Relaxed structures from a DFT study of an adatom of Ti on free-standing monolayer 1T-PtS2

They can include metastable forms and reference structures, such as a clean host or a free molecule. Learned potentials proposed many of the starting structures, and made any amorphous part.

A slab (Pt25S50Ti, charge -1, net moment 1 μB), relaxed in HSE06:
76
Lattice="17.6268 0 0 -8.8134 15.2653 0 0 0 18" pbc="T T F"
S 12.038 1.194 7.437
S 8.835 12.867 7.469
S 8.754 1.029 7.58
S 5.263 1.051 7.625
S 6.993 4.071 7.603
S 10.59 4.061 7.607
S -1.745 7.138 7.606
S 1.779 7.145 7.628
S 5.283 7.126 7.609
S 8.791 7.072 7.558
S 12.32 7.106 7.564
S 10.599 10.116 7.557
S -3.517 10.173 7.572
S 0.02 10.19 7.586
S 3.551 10.186 7.62
S 7.026 10.193 7.621
S -5.281 13.236 7.606
S 1.774 13.241 7.601
S -1.764 13.251 7.585
S 3.457 4.034 7.706
S 14.102 4.05 7.677
S 0.118 4.163 7.667
S 1.695 1.064 7.793
S 5.362 13.27 7.762
S 15.9 1.008 8.002
Pt 7.029 0.007 8.83
Pt 10.521 0.019 8.81
Pt 8.782 3.059 8.803
Pt -3.534 6.144 8.828
Pt 7.038 6.099 8.83
Pt 10.568 6.096 8.81
Pt -5.274 9.137 8.798
Pt 8.824 9.118 8.779
Pt -1.753 9.183 8.814
Pt 1.774 9.188 8.838
Pt -7.005 12.132 8.821
Pt -3.513 12.208 8.81
Pt 0.001 12.226 8.812
Pt 13.975 0.001 8.948
Pt 5.262 3.055 8.883
Pt 12.291 3.071 8.867
Pt 3.523 6.125 8.863
Pt 0.017 6.173 8.882
Pt 5.292 9.161 8.854
Pt 7.101 12.146 8.933
Pt 3.527 12.221 8.86
Pt -5.276 15.256 8.875
Pt 1.737 3.098 9.027
Pt -1.771 3.231 9.016
Pt -8.684 15.077 8.974
S 10.51 2.043 10.042
S 8.805 5.086 10.045
S 7.071 8.132 10.049
S 10.582 8.131 10.016
S -3.509 8.172 10.047
S -1.755 11.206 10.036
S 7.048 2.04 10.058
S 5.284 5.107 10.095
S 12.339 5.141 10.082
S -1.782 5.262 10.121
S 0.001 8.216 10.079
S 3.523 8.158 10.077
S 8.892 11.08 10.056
S -5.228 11.151 10.057
S 1.743 11.214 10.056
S 5.261 11.178 10.126
S -6.931 14.118 10.096
S -3.513 14.216 10.066
S -0.033 14.237 10.062
S 3.42 14.249 10.062
S 3.539 2.007 10.161
S 1.777 5.192 10.153
Ti 15.949 0.873 10.332
S 13.79 1.869 10.377
S 7.635 13.866 10.513
S -0.084 2.637 10.563

A slab (Pt25S50Ti, charge -1, net moment 1 μB), relaxed in HSE06:
76
Lattice="17.6268 0 0 -8.8134 15.2653 0 0 0 18" pbc="T T F"
S 0.297 4.244 7.437
S 12.008 1.177 7.475
S 5.273 1.042 7.568
S 8.741 1.028 7.563
S 3.503 4.063 7.61
S 7.009 4.115 7.563
S 10.593 4.083 7.625
S -1.768 7.108 7.603
S 8.81 7.126 7.612
S 12.325 7.096 7.623
S 1.795 7.17 7.582
S 5.309 7.172 7.606
S -3.533 10.153 7.589
S 0.01 10.167 7.588
S 3.558 10.182 7.628
S 10.577 10.151 7.63
S -5.293 13.207 7.608
S -1.779 13.225 7.576
S 1.755 13.221 7.61
S 1.737 1.027 7.678
S 7.045 10.253 7.707
S 8.825 13.081 7.668
S 14.088 3.987 7.763
S 5.352 13.265 7.794
S 15.828 0.992 8.001
Pt 10.476 -0.001 8.826
Pt 5.275 3.065 8.814
Pt 8.765 3.064 8.785
Pt 0.036 6.144 8.811
Pt 3.538 6.13 8.806
Pt 7.043 6.12 8.833
Pt 12.349 9.134 8.84
Pt -1.76 9.151 8.814
Pt 1.771 9.174 8.833
Pt -3.519 12.192 8.817
Pt -0.019 12.203 8.814
Pt -5.26 15.254 8.83
Pt -1.798 15.263 8.803
Pt 12.247 3.042 8.936
Pt 1.794 3.086 8.868
Pt -1.708 3.163 8.946
Pt 10.567 6.101 8.857
Pt 14.099 6.1 8.862
Pt 5.295 9.181 8.885
Pt 8.822 9.151 8.865
Pt -7.011 12.164 8.883
Pt 3.502 12.206 8.878
Pt 7.093 12.212 9.028
Pt -8.665 15.184 9.017
Pt 5.053 15.246 8.976
S 7.03 2.035 10.021
S 1.794 5.142 10.044
S 5.281 5.097 10.049
S -1.766 11.181 10.039
S 3.562 2.008 10.085
S 10.43 2.024 10.061
S 8.787 5.076 10.054
S 12.33 5.12 10.128
S -1.718 5.178 10.062
S -3.507 8.148 10.058
S 3.522 8.141 10.06
S 7.06 8.136 10.097
S 10.583 8.135 10.079
S -0.002 8.175 10.064
S -5.234 11.157 10.081
S 1.721 11.199 10.069
S -6.901 14.177 10.121
S -3.517 14.217 10.051
S -0.077 14.216 10.062
S 3.345 14.207 10.099
S 8.887 11.13 10.154
S 5.248 11.197 10.163
Ti 15.689 1.018 10.331
S 0.003 2.392 10.374
S 13.473 1.721 10.515
S 7.602 14.021 10.563

A slab (Pt25S50Ti, charge -2), relaxed in HSE06:
76
Lattice="17.6268 0 0 -8.8134 15.2653 0 0 0 18" pbc="T T F"
S 5.746 1.306 6.832
S 8.896 1.089 7.13
S -1.735 13.223 7.146
S -5.171 13.268 7.119
S 5.042 13.364 7.085
S 12.361 1.066 7.233
S 3.511 4.061 7.195
S 7.125 4.171 7.194
S 1.752 7.103 7.235
S -0.014 10.16 7.226
S 1.731 13.245 7.185
S 1.683 0.913 7.33
S 15.88 1.001 7.303
S -0.021 4.049 7.267
S 10.621 4.144 7.258
S 14.118 4.087 7.299
S -1.775 7.108 7.285
S 5.316 7.14 7.315
S -3.567 10.138 7.313
S 3.548 10.153 7.262
S 12.341 7.164 7.388
S 8.797 13.173 7.422
S 8.841 7.281 7.46
S 7.15 10.128 7.557
S 10.494 10.168 7.599
Pt 7.105 0.048 8.29
Pt 5.343 3.073 8.336
Pt -5.264 15.25 8.343
Pt 10.575 0.021 8.41
Pt 8.842 3.087 8.418
Pt -3.494 12.241 8.427
Pt -0.009 12.219 8.42
Pt 3.469 12.22 8.439
Pt 14.037 0.011 8.47
Pt -1.755 3.04 8.52
Pt 1.775 3.006 8.451
Pt 12.349 3.07 8.496
Pt 0.006 6.087 8.484
Pt 3.52 6.082 8.46
Pt 1.753 9.145 8.458
Pt -1.758 9.157 8.495
Pt 6.924 12.219 8.505
Pt -3.509 6.109 8.55
Pt 7.054 6.121 8.552
Pt 10.598 6.128 8.592
Pt 5.269 9.141 8.587
Pt -6.995 12.257 8.597
Pt 8.758 15.228 8.627
Pt -5.273 9.175 8.655
Pt 8.813 9.116 8.928
S 3.612 1.975 9.529
S -3.478 14.341 9.49
S 7.071 2.04 9.554
S -0.01 14.259 9.616
S 0.018 2.044 9.745
S 10.566 2.033 9.667
S 14.091 2.035 9.746
S -1.735 5.077 9.742
S 1.779 5.057 9.676
S 5.264 5.051 9.69
S 8.812 5.063 9.75
S 0.015 8.134 9.699
S 3.468 8.108 9.716
S -1.734 11.205 9.693
S 1.733 11.177 9.685
S 5.186 11.228 9.729
S 3.477 14.234 9.675
S 12.357 5.071 9.772
S -3.461 8.14 9.788
S -5.203 11.286 9.77
S 6.933 14.228 9.817
S 6.923 8.059 9.93
S 10.673 8.06 9.959
Ti 8.726 12.215 10.108
S -7.413 14.069 10.139
S 8.83 10.321 11.168

A slab (Pt25S50Ti, charge -2), relaxed in HSE06:
76
Lattice="17.6268 0 0 -8.8134 15.2653 0 0 0 18" pbc="T T F"
S 11.994 1.212 7.488
S 0.335 4.276 7.486
S 8.82 12.843 7.487
S 8.75 1.037 7.619
S 5.274 1.058 7.636
S 7.016 4.093 7.637
S -1.759 7.124 7.619
S 5.323 7.148 7.637
S 8.815 7.086 7.638
S 12.314 7.095 7.637
S 1.809 7.175 7.617
S 10.595 10.117 7.618
S -3.532 10.162 7.597
S 0.019 10.183 7.597
S 3.565 10.174 7.635
S -5.292 13.231 7.619
S -1.775 13.248 7.598
S 1.762 13.238 7.619
S 3.509 4.053 7.684
S 10.604 4.069 7.686
S 7.041 10.206 7.684
S 1.709 1.07 7.77
S 14.086 4.002 7.772
S 5.356 13.255 7.769
S 15.864 1.022 8.019
Pt 0.042 6.172 8.85
Pt -1.755 9.171 8.827
Pt -3.522 12.205 8.827
Pt -0.011 12.217 8.827
Pt 7.02 0.003 8.853
Pt 10.5 0.008 8.851
Pt 5.276 3.062 8.896
Pt 8.781 3.057 8.856
Pt -3.524 6.12 8.876
Pt 3.543 6.137 8.854
Pt 7.051 6.109 8.882
Pt 10.578 6.095 8.898
Pt -5.273 9.135 8.852
Pt 8.829 9.134 8.855
Pt 1.779 9.189 8.851
Pt 5.3 9.171 8.895
Pt 10.61 12.148 8.85
Pt 3.515 12.211 8.874
Pt -5.28 15.262 8.874
Pt 12.281 3.038 8.978
Pt 1.777 3.115 8.974
Pt -1.715 3.219 8.995
Pt 7.094 12.175 8.974
Pt -8.696 15.147 8.995
Pt 5.124 15.227 8.997
S -1.763 11.197 10.05
S 7.044 2.025 10.096
S 10.472 2.014 10.113
S 5.281 5.108 10.112
S 8.802 5.077 10.114
S -1.725 5.229 10.095
S 1.795 5.193 10.11
S 7.069 8.143 10.112
S 10.591 8.147 10.096
S -3.491 8.165 10.081
S 0 8.21 10.09
S 3.517 8.157 10.094
S 8.885 11.121 10.11
S -5.232 11.166 10.091
S 1.728 11.216 10.08
S -6.951 14.152 10.094
S -3.525 14.211 10.081
S -0.056 14.217 10.092
S 3.389 14.213 10.095
S 3.548 2.005 10.161
S 12.357 5.129 10.164
S 5.247 11.195 10.16
Ti 15.865 1.024 10.331
S 13.585 1.704 10.514
S -0.028 2.653 10.511
S 7.596 13.971 10.512

A slab (Pt25S50Ti, charge +2, net moment 2 μB), relaxed in rev-vdW-DF2:
76
Lattice="17.756 0 0 -8.878 15.3771 0 0 0 18" pbc="T T F"
S 7.091 4.094 7.03
S 10.665 4.094 7.03
S 8.878 7.189 7.03
S 1.809 1.044 7.074
S 5.3 0.997 7.098
S 8.878 1.002 7.064
S 12.456 0.997 7.097
S 15.947 1.044 7.074
S 0 4.084 7.135
S 3.513 4.091 7.098
S 14.243 4.091 7.098
S -1.76 7.175 7.114
S 1.761 7.175 7.114
S 5.307 7.187 7.065
S 12.45 7.187 7.065
S -3.544 10.265 7.113
S 0 10.251 7.124
S 3.544 10.265 7.113
S 7.091 10.289 7.097
S 10.665 10.289 7.097
S -5.341 13.335 7.135
S -1.783 13.314 7.113
S 1.784 13.314 7.113
S 5.341 13.335 7.134
S 8.878 13.288 7.074
Pt 0 0 8.241
Pt 7.102 0 8.333
Pt 10.655 0 8.333
Pt 5.335 3.08 8.303
Pt 8.878 3.076 8.279
Pt 12.421 3.08 8.303
Pt -3.551 6.15 8.333
Pt 3.551 6.15 8.333
Pt 7.103 6.15 8.279
Pt 10.653 6.15 8.279
Pt -5.327 9.227 8.333
Pt 5.328 9.227 8.333
Pt 8.878 9.216 8.303
Pt 3.563 0.024 8.375
Pt 14.193 0.024 8.374
Pt 1.802 3.073 8.375
Pt 15.954 3.073 8.375
Pt 0 6.147 8.371
Pt -1.775 9.226 8.361
Pt 1.776 9.226 8.361
Pt -3.554 12.304 8.37
Pt 0 12.302 8.36
Pt 3.555 12.304 8.37
Pt 7.117 12.28 8.374
Pt 10.639 12.28 8.374
S 7.112 2.072 9.545
S 10.644 2.072 9.545
S 5.351 5.123 9.545
S 8.878 5.126 9.514
S 12.405 5.123 9.545
S 7.117 8.182 9.545
S 10.639 8.182 9.545
S 3.588 2.071 9.609
S 14.168 2.071 9.608
S -1.79 5.124 9.614
S 1.79 5.124 9.614
S -3.569 8.19 9.58
S 0 8.198 9.608
S 3.57 8.19 9.579
S 8.878 11.234 9.608
S -5.335 11.265 9.613
S -1.778 11.278 9.607
S 1.779 11.278 9.607
S 5.335 11.265 9.613
S -3.545 14.365 9.613
S 0 14.373 9.579
S 3.545 14.365 9.613
S 0 1.994 9.658
S -7.151 14.38 9.658
S 7.151 14.38 9.658
Ti 0 0 10.97

A slab (Pt25S50Ti, charge +1, net moment 1 μB), relaxed in rev-vdW-DF2:
76
Lattice="17.756 0 0 -8.878 15.3771 0 0 0 18" pbc="T T F"
S -5.112 13.43 7.076
S 5.112 13.43 7.077
S 1.76 1.002 7.233
S 5.314 1.042 7.21
S 12.441 1.042 7.21
S 15.995 1.002 7.233
S 8.878 1.064 7.177
S -0.001 4.089 7.233
S 3.542 4.101 7.234
S 7.104 4.135 7.23
S 10.651 4.135 7.23
S 14.213 4.101 7.234
S -1.776 7.165 7.243
S 1.775 7.165 7.243
S -3.563 10.235 7.244
S -0.001 10.247 7.228
S 3.562 10.234 7.244
S -1.745 13.331 7.183
S 1.744 13.331 7.183
S 5.327 7.19 7.288
S 12.428 7.19 7.288
S 8.878 13.276 7.258
S 8.878 7.309 7.376
S 7.163 10.217 7.427
S 10.592 10.217 7.427
Pt 3.598 0.004 8.439
Pt 7.116 0.017 8.421
Pt 10.639 0.017 8.421
Pt 14.157 0.004 8.439
Pt -6.995 12.302 8.42
Pt -3.511 12.315 8.444
Pt 3.51 12.315 8.444
Pt 6.994 12.302 8.42
Pt 1.774 3.061 8.476
Pt 5.328 3.08 8.466
Pt 8.878 3.094 8.464
Pt 12.428 3.08 8.467
Pt 15.981 3.061 8.476
Pt -3.543 6.142 8.498
Pt -0.001 6.138 8.484
Pt 3.542 6.142 8.498
Pt 7.096 6.164 8.531
Pt 10.659 6.164 8.531
Pt -1.77 9.219 8.48
Pt 1.769 9.219 8.48
Pt -0.001 12.304 8.459
Pt 8.878 15.364 8.497
Pt -5.309 9.216 8.554
Pt 5.307 9.215 8.554
Pt 8.877 9.223 8.803
S 0 2.036 9.724
S 3.556 2.04 9.722
S 14.199 2.04 9.722
S 7.11 2.051 9.697
S 10.645 2.051 9.698
S -1.771 5.102 9.727
S 1.77 5.102 9.727
S 5.323 5.104 9.733
S 12.432 5.104 9.734
S -0.001 8.194 9.724
S -5.284 11.322 9.715
S -1.77 11.275 9.72
S 1.769 11.275 9.72
S 5.283 11.322 9.714
S -3.51 14.365 9.684
S -0.001 14.376 9.67
S 3.509 14.365 9.685
S 8.877 5.116 9.756
S -3.517 8.188 9.752
S 3.515 8.188 9.752
S -7.093 14.34 9.789
S 7.093 14.34 9.79
S 7.018 8.142 9.874
S 10.737 8.142 9.874
Ti 8.878 12.512 9.958
S 8.878 10.555 10.924

A slab (Pt25S50Ti), relaxed in rev-vdW-DF2:
76
Lattice="17.756 0 0 -8.878 15.3771 0 0 0 18" pbc="T T F"
S -5.09 13.44 7.027
S 5.091 13.44 7.026
S 1.785 1.02 7.174
S 5.323 1.037 7.198
S 12.433 1.038 7.197
S 15.972 1.02 7.174
S 8.878 1.052 7.177
S 0 4.1 7.188
S 3.554 4.106 7.205
S 7.11 4.12 7.209
S 10.646 4.12 7.209
S 14.202 4.106 7.205
S -1.779 7.172 7.216
S 1.779 7.172 7.215
S -3.567 10.239 7.233
S 3.567 10.239 7.232
S 0 10.254 7.221
S -1.738 13.326 7.187
S 1.738 13.326 7.187
S 8.879 13.287 7.171
S 5.333 7.19 7.267
S 12.424 7.19 7.268
S 8.878 7.289 7.344
S 7.181 10.209 7.401
S 10.576 10.21 7.402
Pt 0 0.001 8.406
Pt 3.592 0.007 8.411
Pt 7.114 0.011 8.42
Pt 10.642 0.011 8.42
Pt 14.164 0.007 8.41
Pt 1.777 3.068 8.432
Pt 5.328 3.077 8.448
Pt 12.428 3.077 8.448
Pt 15.98 3.068 8.432
Pt -7.032 12.32 8.372
Pt -3.519 12.312 8.433
Pt 3.52 12.312 8.432
Pt 7.032 12.32 8.371
Pt 8.878 3.086 8.454
Pt -3.546 6.146 8.473
Pt 0 6.144 8.451
Pt 3.546 6.146 8.473
Pt 7.096 6.156 8.508
Pt 10.66 6.156 8.508
Pt -5.321 9.221 8.533
Pt -1.773 9.222 8.464
Pt 1.774 9.222 8.463
Pt 5.322 9.221 8.532
Pt 0 12.301 8.465
Pt 8.878 9.195 8.767
S 0 2.036 9.662
S 3.545 2.052 9.695
S 7.105 2.052 9.689
S 10.652 2.052 9.689
S 14.211 2.051 9.694
S -1.767 5.106 9.694
S 1.767 5.106 9.694
S 5.32 5.106 9.712
S 8.878 5.112 9.736
S 12.436 5.106 9.713
S -3.521 8.191 9.73
S 0 8.191 9.702
S 3.522 8.191 9.729
S -5.308 11.336 9.682
S -1.775 11.264 9.723
S 1.775 11.264 9.722
S 5.308 11.336 9.681
S -7.126 14.349 9.699
S 7.126 14.348 9.698
S -3.527 14.361 9.665
S 0 14.371 9.674
S 3.528 14.361 9.664
S 7.017 8.13 9.852
S 10.739 8.13 9.852
Ti 8.878 12.364 9.932
S 8.878 10.461 10.974

A slab (Pt25S50Ti, charge -1, net moment 1 μB), relaxed in r2SCAN+rVV10:
76
Lattice="17.6178 0 0 -8.8089 15.2574 0 0 0 18" pbc="T T F"
S -5.051 13.331 7.017
S 5.05 13.333 7.017
S 5.331 1.067 7.137
S 8.81 1.054 7.148
S 12.292 1.064 7.141
S 1.753 0.996 7.179
S 15.864 0.998 7.179
S 0 4.061 7.182
S 3.527 4.073 7.193
S 7.061 4.102 7.196
S 10.559 4.101 7.197
S 14.092 4.073 7.194
S -1.766 7.111 7.202
S 1.766 7.111 7.202
S -3.547 10.151 7.226
S 0 10.17 7.202
S 3.547 10.151 7.226
S -1.723 13.222 7.166
S 1.724 13.222 7.167
S 8.809 13.182 7.213
S 5.297 7.136 7.272
S 12.322 7.137 7.272
S 8.809 7.239 7.357
S 7.133 10.137 7.441
S 10.485 10.138 7.441
Pt -0.001 0.002 8.443
Pt 3.578 0.005 8.378
Pt 7.054 0.012 8.395
Pt 10.565 0.012 8.396
Pt 14.04 0.005 8.38
Pt 1.765 3.036 8.424
Pt 15.854 3.037 8.425
Pt 5.293 3.057 8.427
Pt 8.809 3.063 8.437
Pt 12.326 3.057 8.429
Pt 0 6.091 8.44
Pt -6.963 12.236 8.394
Pt -3.488 12.214 8.417
Pt 0 12.207 8.443
Pt 3.488 12.214 8.418
Pt 6.963 12.235 8.393
Pt -3.517 6.096 8.465
Pt 3.518 6.096 8.464
Pt 7.039 6.107 8.513
Pt 10.579 6.107 8.514
Pt -1.758 9.147 8.451
Pt 1.759 9.147 8.451
Pt -5.279 9.151 8.545
Pt 5.28 9.15 8.545
Pt 8.809 9.118 8.811
S -3.489 14.247 9.642
S 3.489 14.246 9.644
S 0 2.035 9.669
S 3.531 2.019 9.662
S 7.049 2.032 9.664
S 10.569 2.032 9.665
S 14.088 2.02 9.665
S -1.753 5.065 9.684
S 1.754 5.065 9.683
S 5.27 5.062 9.712
S 8.809 5.067 9.735
S 12.348 5.062 9.712
S -3.484 8.123 9.726
S 0 8.125 9.689
S 3.484 8.122 9.725
S -1.754 11.174 9.708
S 1.755 11.174 9.708
S -5.249 11.254 9.688
S 5.25 11.253 9.687
S 0 14.256 9.654
S -7.115 14.227 9.776
S 7.108 14.229 9.771
S 6.953 8.056 9.871
S 10.665 8.056 9.871
Ti 8.809 12.306 9.939
S 8.81 10.387 10.983

A slab (Pt25S50Ti, charge -1, net moment 1 μB), relaxed in rev-vdW-DF2:
76
Lattice="17.756 0 0 -8.878 15.3771 0 0 0 18" pbc="T T F"
S 0.259 4.248 7.395
S 5.32 1.048 7.502
S 8.811 1.038 7.515
S 12.133 1.151 7.487
S 3.57 4.138 7.515
S 7.082 4.169 7.495
S 1.811 7.224 7.539
S 1.758 1.005 7.604
S 10.684 4.124 7.587
S -1.78 7.145 7.596
S 12.444 7.144 7.625
S 5.36 7.248 7.566
S 8.897 7.207 7.589
S -3.549 10.221 7.586
S 0.009 10.235 7.573
S 3.593 10.27 7.609
S 10.666 10.25 7.64
S -5.326 13.295 7.599
S -1.791 13.308 7.551
S 1.766 13.31 7.599
S 7.119 10.358 7.703
S 8.904 13.298 7.749
S 14.227 3.987 7.787
S 5.387 13.384 7.81
S 15.902 0.968 7.972
Pt 7.067 0 8.775
Pt 1.833 3.099 8.782
Pt 5.33 3.101 8.754
Pt 8.832 3.095 8.752
Pt 0.045 6.167 8.798
Pt 3.58 6.184 8.772
Pt 7.108 6.181 8.807
Pt -1.765 9.204 8.825
Pt 1.791 9.236 8.825
Pt -3.538 12.278 8.826
Pt -0.021 12.285 8.818
Pt -5.285 15.371 8.806
Pt 1.666 15.37 8.833
Pt -1.681 3.138 8.943
Pt 12.341 3.057 8.949
Pt -3.535 6.121 8.888
Pt 10.655 6.151 8.856
Pt -5.305 9.2 8.859
Pt 8.898 9.236 8.884
Pt 5.346 9.263 8.883
Pt -7.054 12.279 8.922
Pt 3.523 12.294 8.897
Pt -8.712 15.343 9.032
Pt 5.023 15.362 9.019
Pt 7.147 12.33 9.058
S 3.6 2.049 10.039
S 7.077 2.059 9.999
S 1.831 5.15 10.015
S 5.335 5.136 10.024
S 8.853 5.117 10.048
S 10.488 2.044 10.071
S -1.685 5.17 10.096
S -3.523 8.193 10.093
S 0.016 8.206 10.076
S 3.558 8.198 10.066
S 7.118 8.201 10.113
S 10.669 8.192 10.113
S -5.265 11.238 10.118
S -1.774 11.255 10.068
S 1.729 11.266 10.095
S -3.531 14.336 10.059
S -0.092 14.326 10.072
S 12.418 5.142 10.156
S 8.958 11.232 10.209
S 5.295 11.289 10.195
S -6.906 14.306 10.186
S 3.322 14.294 10.167
Ti 15.717 1.044 10.331
S 0.101 2.142 10.283
S 13.498 1.749 10.592
S 7.651 14.173 10.605

A slab (Pt25S50Ti, charge -2), relaxed in rev-vdW-DF2:
76
Lattice="17.756 0 0 -8.878 15.3771 0 0 0 18" pbc="T T F"
S 12.13 1.18 7.477
S 0.284 4.283 7.476
S 8.893 12.992 7.476
S 8.819 1.035 7.582
S 5.307 1.056 7.598
S 3.528 4.083 7.633
S 7.07 4.116 7.585
S 10.684 4.088 7.635
S 8.884 7.139 7.585
S 12.414 7.143 7.599
S -1.773 7.175 7.597
S 1.814 7.223 7.58
S 5.358 7.198 7.584
S -3.553 10.235 7.575
S 10.675 10.196 7.583
S 0.015 10.259 7.574
S 3.588 10.253 7.596
S 7.1 10.282 7.633
S -5.329 13.326 7.597
S -1.79 13.337 7.575
S 1.775 13.329 7.597
S 1.703 1.062 7.741
S 14.211 4.018 7.743
S 5.393 13.37 7.738
S 15.979 1.025 7.969
Pt 7.068 0.001 8.839
Pt 10.588 0 8.849
Pt 8.847 3.076 8.83
Pt 0.035 6.209 8.848
Pt 3.569 6.179 8.828
Pt 7.104 6.151 8.847
Pt -5.31 9.197 8.839
Pt -1.767 9.234 8.826
Pt 8.894 9.199 8.83
Pt 1.793 9.256 8.837
Pt -7.071 12.245 8.849
Pt -3.549 12.291 8.826
Pt -0.012 12.305 8.825
Pt 5.314 3.083 8.867
Pt 10.655 6.135 8.868
Pt -3.549 6.158 8.867
Pt 5.341 9.234 8.866
Pt 3.543 12.299 8.865
Pt -5.322 15.373 8.867
Pt 1.779 3.124 8.96
Pt 12.389 3.052 8.962
Pt -1.711 3.236 8.98
Pt 7.141 12.276 8.958
Pt -8.773 15.246 8.981
Pt 5.157 15.348 8.982
S 7.093 2.041 10.093
S 10.557 2.031 10.117
S 5.323 5.143 10.098
S 8.867 5.113 10.099
S 1.81 5.221 10.116
S -1.735 5.255 10.121
S -3.521 8.217 10.095
S 3.549 8.214 10.092
S 7.12 8.197 10.098
S 10.667 8.198 10.094
S 0.007 8.259 10.101
S -5.281 11.243 10.102
S 8.942 11.203 10.116
S -1.776 11.277 10.07
S 1.746 11.293 10.094
S -7.013 14.256 10.121
S -3.552 14.319 10.095
S -0.053 14.329 10.102
S 3.42 14.319 10.121
S 3.569 2.027 10.156
S 12.443 5.152 10.158
S 5.297 11.273 10.155
Ti 15.981 1.029 10.314
S 13.689 1.734 10.524
S -0.01 2.65 10.523
S 7.623 14.066 10.52
